Relaxed surfaces of ON3Ti8 (P2/m)

Miller indices refer to the conventional cell with roughly a = 4.9 Å, b = 6.0 Å, c = 5.0 Å, beta = 90.0°. A slab's termination, or an adsorbate's site, needn't be the most stable one. Unless it was free, the lattice is the bulk crystal's, which may come from another functional.

A (101) slab (9 N, 3 O and 24 Ti atoms), relaxed in r2SCAN:
36
Lattice="6.0184 0 0 0 6.9844 0 0 0 24.5227" pbc="T T F"
Ti 0 0 7.484
Ti 3.009 0.001 7.491
O 0 3.493 8.69
N 3.009 3.493 8.699
N 1.501 0.001 8.782
N 4.517 0.001 8.782
Ti 1.523 2.094 8.779
Ti 4.496 2.094 8.779
Ti 1.523 4.892 8.781
Ti 4.496 4.892 8.781
Ti 0 0.002 10.184
Ti 3.009 0.001 10.194
Ti 0 3.49 10.848
Ti 3.009 3.492 10.849
O 0 0 12.261
N 3.009 0 12.261
Ti 1.516 1.438 12.262
Ti 4.503 1.438 12.262
N 1.503 3.492 12.261
N 4.515 3.492 12.261
Ti 1.516 5.547 12.26
Ti 4.503 5.547 12.26
Ti 0 3.494 13.674
Ti 3.009 3.493 13.674
Ti 0 6.982 14.339
Ti 3.009 6.983 14.328
Ti 1.523 2.092 15.742
Ti 4.496 2.092 15.742
Ti 1.523 4.89 15.743
Ti 4.496 4.89 15.743
N 1.501 6.983 15.74
N 4.517 6.983 15.74
O 0 3.491 15.833
N 3.009 3.491 15.823
Ti 0 0 17.039
Ti 3.009 6.984 17.032

A (010) slab (6 N, 2 O and 16 Ti atoms), relaxed in r2SCAN with the first 12 atoms held:
24
Lattice="4.873 0 0 0.0023 5.0058 0 0 0 25.233" pbc="T T F"
Ti 3.8 0.953 10.348
Ti 1.075 4.052 10.348
N 2.438 2.503 10.361
O 0 0 11.865
Ti 1.379 1.573 11.865
Ti 3.496 3.432 11.865
Ti 3.8 0.953 13.381
N 2.438 2.503 13.368
Ti 1.075 4.052 13.381
N 0 0 14.874
Ti 1.376 1.559 14.874
Ti 3.499 3.447 14.874
N 2.438 2.503 7.394
Ti 3.704 1.077 7.465
Ti 1.171 3.929 7.465
N 0 0 8.768
Ti 1.361 1.55 8.87
Ti 3.514 3.456 8.87
Ti 3.803 0.949 16.372
N 2.438 2.503 16.447
Ti 1.073 4.057 16.372
Ti 1.294 1.444 17.742
Ti 3.581 3.561 17.742
O 0 0 17.87

A (10-1) slab (9 N, 3 O and 24 Ti atoms), relaxed in r2SCAN with the first 12 atoms held:
36
Lattice="6.0184 0 0 0 6.9876 0 0 0 23.8488" pbc="T T F"
Ti 0 1.498 10.841
Ti 3.009 1.51 10.849
N 1.504 0.094 10.951
N 4.515 0.094 10.951
O 0 3.588 10.951
N 3.009 3.588 10.951
Ti 0 5.677 11.06
Ti 3.009 5.665 11.052
Ti 1.516 3.522 12.385
Ti 4.502 3.522 12.385
Ti 1.516 0.253 13.008
Ti 4.502 0.253 13.008
N 1.497 3.463 7.334
N 4.522 3.463 7.334
Ti 0 4.897 7.506
Ti 3.009 4.919 7.536
O 0 6.961 7.496
N 3.009 0.001 7.56
Ti 0 2.083 7.63
Ti 3.009 2.074 7.626
Ti 1.492 6.952 8.86
Ti 4.526 6.952 8.86
Ti 1.525 3.641 9.511
Ti 4.493 3.641 9.511
Ti 0 5.106 14.299
Ti 3.009 5.102 14.288
N 1.504 3.679 14.387
N 4.515 3.679 14.387
O 0 0.191 14.53
N 3.009 0.18 14.499
Ti 0 2.265 14.55
Ti 3.009 2.257 14.558
Ti 1.542 0.057 15.839
Ti 4.476 0.057 15.839
Ti 1.511 3.873 16.336
Ti 4.508 3.873 16.336

A (120) slab (12 N, 4 O and 32 Ti atoms), relaxed in r2SCAN:
48
Lattice="5.0058 0 0 -0.0045 11.4545 0 0 0 23.8332" pbc="T T F"
Ti 4.066 2.285 7.628
Ti 3.439 5.22 7.607
Ti 4.093 8.057 7.608
Ti 3.453 10.917 7.589
N 2.453 1.209 7.992
O 0.052 4.068 7.999
N 2.464 6.936 7.998
N 0.07 9.813 8.001
Ti 0.883 0.152 8.749
Ti 1.638 2.989 8.769
Ti 0.889 5.873 8.776
Ti 1.641 8.721 8.757
Ti 3.411 1.111 9.959
Ti 4.055 3.987 9.957
Ti 3.43 6.841 9.958
Ti 4.065 9.689 9.95
N 2.486 2.853 10.639
N 0.012 5.719 10.641
N 2.489 8.583 10.639
O 0.01 11.441 10.636
Ti 0.933 1.727 11.342
Ti 0.937 7.448 11.327
Ti 1.587 10.302 11.349
Ti 1.567 4.574 11.356
Ti 3.436 2.734 12.477
Ti 4.071 5.581 12.491
Ti 3.412 8.461 12.484
Ti 4.062 11.315 12.507
N 4.992 1.589 13.192
N 2.518 4.455 13.195
O 4.989 7.322 13.197
N 2.51 10.18 13.194
Ti 1.573 0.468 13.875
Ti 0.948 3.321 13.876
Ti 1.593 6.197 13.874
Ti 0.934 9.074 13.883
Ti 4.114 1.435 15.057
Ti 3.365 4.319 15.064
Ti 4.121 7.156 15.084
Ti 3.358 10.042 15.077
N 2.54 0.372 15.835
O 4.951 3.24 15.835
N 2.55 6.1 15.841
N 4.929 8.949 15.832
Ti 1.565 2.089 16.226
Ti 0.938 5.023 16.205
Ti 1.546 7.846 16.244
Ti 0.907 10.706 16.225

A (111) slab (24 N, 8 O and 64 Ti atoms), relaxed in r2SCAN:
96
Lattice="7.7438 0 0 1.6137 12.5519 0 0 0 26.783" pbc="T T F"
O 0.219 0.05 7.486
Ti 1.399 4.488 7.769
Ti 6.045 10.741 7.765
N 7.381 3.623 7.975
N 4.278 9.932 7.97
Ti 3.438 11.833 8.232
Ti 0.556 1.767 8.294
Ti 6.544 5.525 8.266
Ti 5.2 8.071 8.374
Ti 5.668 2.859 8.655
Ti 2.605 9.108 8.655
N 7.011 7.372 8.84
N 2.351 1.105 8.874
Ti 8.507 11.984 9.086
Ti 3.853 5.696 9.171
Ti 4.104 0.362 9.571
N 1.996 4.823 9.605
Ti 1.036 6.641 9.564
Ti 7.49 9.189 9.636
N 6.678 11.091 9.598
Ti 2.811 2.926 9.654
Ti 7.891 3.926 10.119
Ti 4.827 10.193 10.115
O 4.675 2.249 10.323
O 1.612 8.527 10.32
Ti 1.46 0.555 10.707
Ti 6.148 6.818 10.698
Ti 6.516 1.568 11.027
N 4.329 5.97 11.134
Ti 3.441 7.834 11.058
Ti 2.158 10.397 11.115
N 8.993 12.247 11.097
Ti 5.215 4.11 11.153
Ti 2.499 5.113 11.575
Ti 7.185 11.385 11.559
N 7.024 3.407 11.902
N 3.959 9.687 11.893
Ti 8.465 7.986 12.148
Ti 3.793 1.709 12.155
Ti 1.097 2.714 12.601
Ti 5.777 8.985 12.601
N 1.972 0.855 12.662
Ti 7.53 5.269 12.696
N 6.652 7.127 12.665
Ti 4.464 11.546 12.684
Ti 4.832 6.249 13.119
Ti 1.756 12.528 13.098
O 1.612 4.569 13.399
O 6.289 10.844 13.384
Ti 6.144 2.885 13.685
Ti 3.068 9.164 13.664
N 4.315 2.006 14.121
Ti 3.436 3.867 14.099
N 1.249 8.287 14.118
Ti 8.114 10.145 14.087
Ti 5.189 0.147 14.182
Ti 2.124 6.428 14.182
Ti 2.494 1.153 14.628
Ti 7.179 7.427 14.635
N 3.942 5.726 14.89
N 8.621 12.006 14.881
Ti 0.715 4.029 15.224
Ti 5.402 10.301 15.208
N 3.572 9.443 15.649
Ti 2.686 11.303 15.63
N 6.651 3.166 15.686
Ti 5.742 5.017 15.668
Ti 4.459 7.579 15.725
Ti 7.515 1.293 15.756
Ti 4.826 2.306 16.076
Ti 1.753 8.595 16.085
O 1.611 0.613 16.46
O 6.289 6.886 16.463
Ti 3.073 5.22 16.668
Ti 7.753 11.487 16.664
Ti 8.154 6.224 17.147
Ti 5.09 12.487 17.129
Ti 2.182 2.499 17.212
N 1.223 4.323 17.185
Ti 6.864 8.773 17.219
N 5.904 10.591 17.178
Ti 4.047 9.717 17.612
Ti 7.137 3.429 17.697
N 3.936 1.757 17.909
N 8.633 8.041 17.943
Ti 0.619 0.003 18.128
Ti 5.296 6.305 18.128
Ti 2.701 7.342 18.409
Ti 5.731 1.094 18.489
Ti 1.357 9.888 18.517
Ti 4.462 3.58 18.551
N 3.623 5.481 18.813
N 8.263 11.791 18.808
Ti 1.856 4.672 19.018
Ti 6.501 10.925 19.014
O 6.067 2.812 19.297

A (10-1) slab (27 N, 9 O and 72 Ti atoms), relaxed in r2SCAN:
108
Lattice="6.0184 0 0 0 20.9629 0 0 0 25.7961" pbc="T T F"
Ti 1.514 3.656 7.575
Ti 4.504 3.656 7.575
Ti 1.536 0.225 8.058
Ti 4.483 0.225 8.058
Ti 1.536 6.945 8.055
Ti 4.482 6.945 8.055
N 1.496 10.742 9.249
N 4.522 10.742 9.249
Ti 0 9.287 9.31
Ti 3.009 9.28 9.293
N 1.497 17.418 9.252
N 4.522 17.418 9.252
Ti 0 18.872 9.323
Ti 3.009 18.877 9.305
O 0 0.065 9.359
N 3.009 0.055 9.373
O 0 7.139 9.358
N 3.009 7.146 9.372
O 0 14.078 9.433
Ti 0 2.17 9.489
Ti 3.009 2.163 9.496
N 1.506 3.603 9.518
N 4.512 3.603 9.518
Ti 0 5.04 9.538
Ti 3.009 5.047 9.549
Ti 0 12.067 9.541
Ti 3.009 12.07 9.547
N 3.009 14.076 9.527
Ti 0 16.089 9.529
Ti 3.009 16.083 9.539
Ti 1.516 0.015 10.812
Ti 4.502 0.015 10.812
Ti 1.516 7.206 10.815
Ti 4.503 7.206 10.815
Ti 1.483 14.08 10.852
Ti 4.535 14.08 10.852
Ti 1.526 10.562 11.423
Ti 4.493 10.562 11.423
Ti 1.526 17.561 11.424
Ti 4.493 17.561 11.424
Ti 1.511 3.574 11.513
Ti 4.507 3.574 11.513
N 1.503 0.069 12.897
N 4.516 0.069 12.897
Ti 0 1.46 12.914
Ti 3.009 1.473 12.914
O 0 3.588 12.898
N 3.009 3.588 12.898
Ti 0 5.715 12.882
Ti 3.009 5.702 12.883
N 1.503 7.107 12.899
N 4.516 7.107 12.899
Ti 0 8.516 12.91
Ti 3.009 8.526 12.911
O 0 10.569 12.898
N 3.009 10.567 12.898
Ti 0 12.641 12.891
Ti 3.009 12.628 12.894
N 1.509 14.069 12.898
N 4.509 14.069 12.898
Ti 0 15.497 12.905
Ti 3.009 15.51 12.902
O 0 17.569 12.898
N 3.009 17.572 12.898
Ti 0 19.622 12.886
Ti 3.009 19.613 12.885
Ti 1.511 3.601 14.283
Ti 4.507 3.601 14.283
Ti 1.526 10.577 14.372
Ti 4.493 10.577 14.372
Ti 1.526 17.576 14.373
Ti 4.493 17.576 14.373
Ti 1.483 14.058 14.945
Ti 4.535 14.058 14.945
Ti 1.516 7.16 14.984
Ti 4.502 7.16 14.984
Ti 1.516 20.932 14.982
Ti 4.503 20.932 14.982
Ti 3.009 2.129 16.247
Ti 3.009 16.068 16.249
Ti 0 2.135 16.259
N 1.506 3.572 16.278
N 4.512 3.572 16.278
Ti 0 5.006 16.307
Ti 3.009 5.013 16.3
Ti 0 12.049 16.267
Ti 3.009 12.055 16.258
N 3.009 14.062 16.269
Ti 0 16.071 16.255
O 0 0.037 16.438
N 3.009 0.029 16.424
O 0 7.11 16.437
N 3.009 7.12 16.424
O 0 14.06 16.363
Ti 0 9.266 16.473
Ti 3.009 9.261 16.492
N 1.497 10.72 16.544
N 4.522 10.72 16.544
N 1.496 17.396 16.547
N 4.522 17.396 16.547
Ti 0 18.852 16.486
Ti 3.009 18.858 16.504
Ti 1.536 0.231 17.742
Ti 4.482 0.231 17.742
Ti 1.536 6.951 17.738
Ti 4.483 6.951 17.738
Ti 1.514 3.519 18.221
Ti 4.504 3.519 18.221
